Relaxed structures: Ta14AuS2

In Ta14AuS2, one S atom in 4 was replaced by N, Cl or Te. All runs used one cell of 34 atoms, in which the atoms and the lattice relaxed.

Ta14AuS2 (R-3), relaxed in r2SCAN:
{"group": "R-3", "cell": {"a": 7.438, "c": 18.385}, "sites": [["Au", "3a", 0, 0, 0], ["S", "6c", 0, 0, 0.211], ["Ta", "6c", 0, 0, 0.4198], ["Ta", "18f", 0.0058, 0.7461, 0.7047], ["Ta", "18f", 0.0341, 0.2698, 0.1248]]}

Ta14AuS2 (R-3), relaxed in PBEsol:
{"group": "R-3", "cell": {"a": 7.385, "c": 18.29}, "sites": [["Au", "3a", 0, 0, 0], ["S", "6c", 0, 0, 0.2109], ["Ta", "6c", 0, 0, 0.4202], ["Ta", "18f", 0.0053, 0.2599, 0.705], ["Ta", "18f", 0.0338, 0.7641, 0.1246]]}

Ta14AuS2 (R-3), relaxed in HSE06:
{"group": "R-3", "cell": {"a": 7.443, "c": 18.347}, "sites": [["Au", "3a", 0, 0, 0], ["S", "6c", 0, 0, 0.2111], ["Ta", "6c", 0, 0, 0.4194], ["Ta", "18f", 0.0065, 0.7476, 0.7043], ["Ta", "18f", 0.0338, 0.2692, 0.1253]]}

N substituting for S in Ta14AuS2 (R-3), 1 in 4, relaxed in r2SCAN:
{"group": "R3", "cell": {"a": 7.43, "c": 36.385}, "sites": [["Au", "3a", 0, 0, 0.0001], ["Au", "3a", 0, 0, 0.5004], ["N", "3a", 0, 0, 0.3941], ["S", "3a", 0, 0, 0.1058], ["S", "3a", 0, 0, 0.6061], ["S", "3a", 0, 0, 0.8944], ["Ta", "3a", 0, 0, 0.2093], ["Ta", "3a", 0, 0, 0.2903], ["Ta", "3a", 0, 0, 0.7096], ["Ta", "3a", 0, 0, 0.7892], ["Ta", "9b", 0.0061, 0.745, 0.6489], ["Ta", "9b", 0.0097, 0.7463, 0.1467], ["Ta", "9b", 0.0349, 0.27, 0.9379], ["Ta", "9b", 0.0413, 0.2574, 0.4349], ["Ta", "9b", 0.0805, 0.4079, 0.5183], ["Ta", "9b", 0.0968, 0.701, 0.2293], ["Ta", "9b", 0.0978, 0.423, 0.0217], ["Ta", "9b", 0.1101, 0.7134, 0.7291]]}

N substituting for S in Ta14AuS2 (R-3), 1 in 4, relaxed in PBEsol:
{"group": "R3", "cell": {"a": 7.377, "c": 36.203}, "sites": [["Au", "3a", 0, 0, 0.4996], ["Au", "3a", 0, 0, 0.9999], ["N", "3a", 0, 0, 0.6059], ["S", "3a", 0, 0, 0.1055], ["S", "3a", 0, 0, 0.3939], ["S", "3a", 0, 0, 0.8942], ["Ta", "3a", 0, 0, 0.211], ["Ta", "3a", 0, 0, 0.2903], ["Ta", "3a", 0, 0, 0.7099], ["Ta", "3a", 0, 0, 0.7905], ["Ta", "9b", 0.0051, 0.2586, 0.1482], ["Ta", "9b", 0.0077, 0.244, 0.6447], ["Ta", "9b", 0.0341, 0.7635, 0.4374], ["Ta", "9b", 0.0462, 0.7764, 0.9376], ["Ta", "9b", 0.0775, 0.6715, 0.018], ["Ta", "9b", 0.0791, 0.6761, 0.5201], ["Ta", "9b", 0.0979, 0.3968, 0.7286], ["Ta", "9b", 0.1168, 0.4097, 0.2317]]}

N substituting for S in Ta14AuS2 (R-3), 1 in 4, relaxed in HSE06:
{"group": "R3", "cell": {"a": 7.437, "c": 36.31}, "sites": [["Au", "3a", 0, 0, 0], ["Au", "3a", 0, 0, 0.5004], ["N", "3a", 0, 0, 0.3943], ["S", "3a", 0, 0, 0.1058], ["S", "3a", 0, 0, 0.6061], ["S", "3a", 0, 0, 0.8943], ["Ta", "3a", 0, 0, 0.2091], ["Ta", "3a", 0, 0, 0.2905], ["Ta", "3a", 0, 0, 0.7094], ["Ta", "3a", 0, 0, 0.7894], ["Ta", "9b", 0.0074, 0.7468, 0.6492], ["Ta", "9b", 0.0101, 0.7475, 0.1468], ["Ta", "9b", 0.0345, 0.2692, 0.9376], ["Ta", "9b", 0.0408, 0.2571, 0.4348], ["Ta", "9b", 0.0819, 0.4086, 0.5182], ["Ta", "9b", 0.0972, 0.7006, 0.2295], ["Ta", "9b", 0.0993, 0.4243, 0.0216], ["Ta", "9b", 0.1109, 0.7136, 0.7293]]}

Cl substituting for S in Ta14AuS2 (R-3), 1 in 4, relaxed in r2SCAN:
{"group": "R3", "cell": {"a": 7.454, "c": 36.678}, "sites": [["Au", "3a", 0, 0, 0.0004], ["Au", "3a", 0, 0, 0.5001], ["Cl", "3a", 0, 0, 0.6057], ["S", "3a", 0, 0, 0.1056], ["S", "3a", 0, 0, 0.3945], ["S", "3a", 0, 0, 0.8939], ["Ta", "3a", 0, 0, 0.21], ["Ta", "3a", 0, 0, 0.2899], ["Ta", "3a", 0, 0, 0.7099], ["Ta", "3a", 0, 0, 0.7899], ["Ta", "9b", 0.0057, 0.2601, 0.1477], ["Ta", "9b", 0.0063, 0.2612, 0.6477], ["Ta", "9b", 0.0342, 0.7644, 0.4376], ["Ta", "9b", 0.0417, 0.774, 0.9377], ["Ta", "9b", 0.0789, 0.6725, 0.5191], ["Ta", "9b", 0.0799, 0.6724, 0.0189], ["Ta", "9b", 0.0955, 0.3947, 0.229], ["Ta", "9b", 0.0974, 0.3966, 0.7291]]}

Cl substituting for S in Ta14AuS2 (R-3), 1 in 4, relaxed in PBEsol:
{"group": "R3", "cell": {"a": 7.399, "c": 36.492}, "sites": [["Au", "3a", 0, 0, 0.0005], ["Au", "3a", 0, 0, 0.5001], ["Cl", "3a", 0, 0, 0.6057], ["S", "3a", 0, 0, 0.1055], ["S", "3a", 0, 0, 0.3945], ["S", "3a", 0, 0, 0.894], ["Ta", "3a", 0, 0, 0.2103], ["Ta", "3a", 0, 0, 0.2897], ["Ta", "3a", 0, 0, 0.71], ["Ta", "3a", 0, 0, 0.7898], ["Ta", "9b", 0.0051, 0.2602, 0.1475], ["Ta", "9b", 0.0056, 0.2609, 0.6474], ["Ta", "9b", 0.0336, 0.7639, 0.4377], ["Ta", "9b", 0.0405, 0.773, 0.9378], ["Ta", "9b", 0.078, 0.6718, 0.5193], ["Ta", "9b", 0.0791, 0.6719, 0.0191], ["Ta", "9b", 0.096, 0.3955, 0.229], ["Ta", "9b", 0.097, 0.3967, 0.729]]}

Cl substituting for S in Ta14AuS2 (R-3), 1 in 4, relaxed in HSE06:
{"group": "R3", "cell": {"a": 7.46, "c": 36.592}, "sites": [["Au", "3a", 0, 0, 0.0003], ["Au", "3a", 0, 0, 0.5002], ["Cl", "3a", 0, 0, 0.6057], ["S", "3a", 0, 0, 0.1056], ["S", "3a", 0, 0, 0.3944], ["S", "3a", 0, 0, 0.8938], ["Ta", "3a", 0, 0, 0.2097], ["Ta", "3a", 0, 0, 0.2901], ["Ta", "3a", 0, 0, 0.7097], ["Ta", "3a", 0, 0, 0.7902], ["Ta", "9b", 0.0065, 0.2593, 0.1479], ["Ta", "9b", 0.0069, 0.2599, 0.6479], ["Ta", "9b", 0.0343, 0.7652, 0.4374], ["Ta", "9b", 0.042, 0.7746, 0.9374], ["Ta", "9b", 0.0807, 0.6733, 0.5189], ["Ta", "9b", 0.0815, 0.6732, 0.0187], ["Ta", "9b", 0.0957, 0.3953, 0.2293], ["Ta", "9b", 0.0981, 0.3974, 0.7293]]}

Te substituting for S in Ta14AuS2 (R-3), 1 in 4, relaxed in r2SCAN:
{"group": "R3", "cell": {"a": 7.485, "c": 37.075}, "sites": [["Au", "3a", 0, 0, 0.4993], ["Au", "3a", 0, 0, 0.9991], ["S", "3a", 0, 0, 0.1062], ["S", "3a", 0, 0, 0.6049], ["S", "3a", 0, 0, 0.8946], ["Ta", "3a", 0, 0, 0.2109], ["Ta", "3a", 0, 0, 0.2901], ["Ta", "3a", 0, 0, 0.7099], ["Ta", "3a", 0, 0, 0.7909], ["Ta", "9b", 0.0027, 0.7457, 0.1488], ["Ta", "9b", 0.0053, 0.7481, 0.6465], ["Ta", "9b", 0.0197, 0.2931, 0.4398], ["Ta", "9b", 0.0344, 0.2695, 0.937], ["Ta", "9b", 0.0656, 0.3918, 0.0162], ["Ta", "9b", 0.0784, 0.4062, 0.5201], ["Ta", "9b", 0.0993, 0.6989, 0.7286], ["Ta", "9b", 0.0995, 0.7013, 0.2289], ["Te", "3a", 0, 0, 0.3962]]}

Te substituting for S in Ta14AuS2 (R-3), 1 in 4, relaxed in PBEsol:
{"group": "R3", "cell": {"a": 7.435, "c": 36.865}, "sites": [["Au", "3a", 0, 0, 0.0009], ["Au", "3a", 0, 0, 0.5009], ["S", "3a", 0, 0, 0.1054], ["S", "3a", 0, 0, 0.3952], ["S", "3a", 0, 0, 0.8938], ["Ta", "3a", 0, 0, 0.2092], ["Ta", "3a", 0, 0, 0.2899], ["Ta", "3a", 0, 0, 0.71], ["Ta", "3a", 0, 0, 0.7889], ["Ta", "9b", 0.0048, 0.2607, 0.1463], ["Ta", "9b", 0.0066, 0.2756, 0.6503], ["Ta", "9b", 0.0321, 0.7662, 0.9381], ["Ta", "9b", 0.0345, 0.7664, 0.438], ["Ta", "9b", 0.0592, 0.3722, 0.2267], ["Ta", "9b", 0.0784, 0.6693, 0.5181], ["Ta", "9b", 0.0808, 0.6716, 0.0203], ["Ta", "9b", 0.0982, 0.3973, 0.7295], ["Te", "3a", 0, 0, 0.6037]]}

Te substituting for S in Ta14AuS2 (R-3), 1 in 4, relaxed in HSE06:
{"group": "R3", "cell": {"a": 7.487, "c": 37.013}, "sites": [["Au", "3a", 0, 0, 0.001], ["Au", "3a", 0, 0, 0.5006], ["S", "3a", 0, 0, 0.1053], ["S", "3a", 0, 0, 0.3951], ["S", "3a", 0, 0, 0.8937], ["Ta", "3a", 0, 0, 0.2089], ["Ta", "3a", 0, 0, 0.2903], ["Ta", "3a", 0, 0, 0.7096], ["Ta", "3a", 0, 0, 0.7893], ["Ta", "9b", 0.0067, 0.2597, 0.1469], ["Ta", "9b", 0.0082, 0.2743, 0.6507], ["Ta", "9b", 0.0322, 0.7667, 0.9378], ["Ta", "9b", 0.0346, 0.7667, 0.4375], ["Ta", "9b", 0.0605, 0.3753, 0.227], ["Ta", "9b", 0.0807, 0.6695, 0.5177], ["Ta", "9b", 0.0829, 0.6723, 0.0201], ["Ta", "9b", 0.0982, 0.3978, 0.7298], ["Te", "3a", 0, 0, 0.604]]}
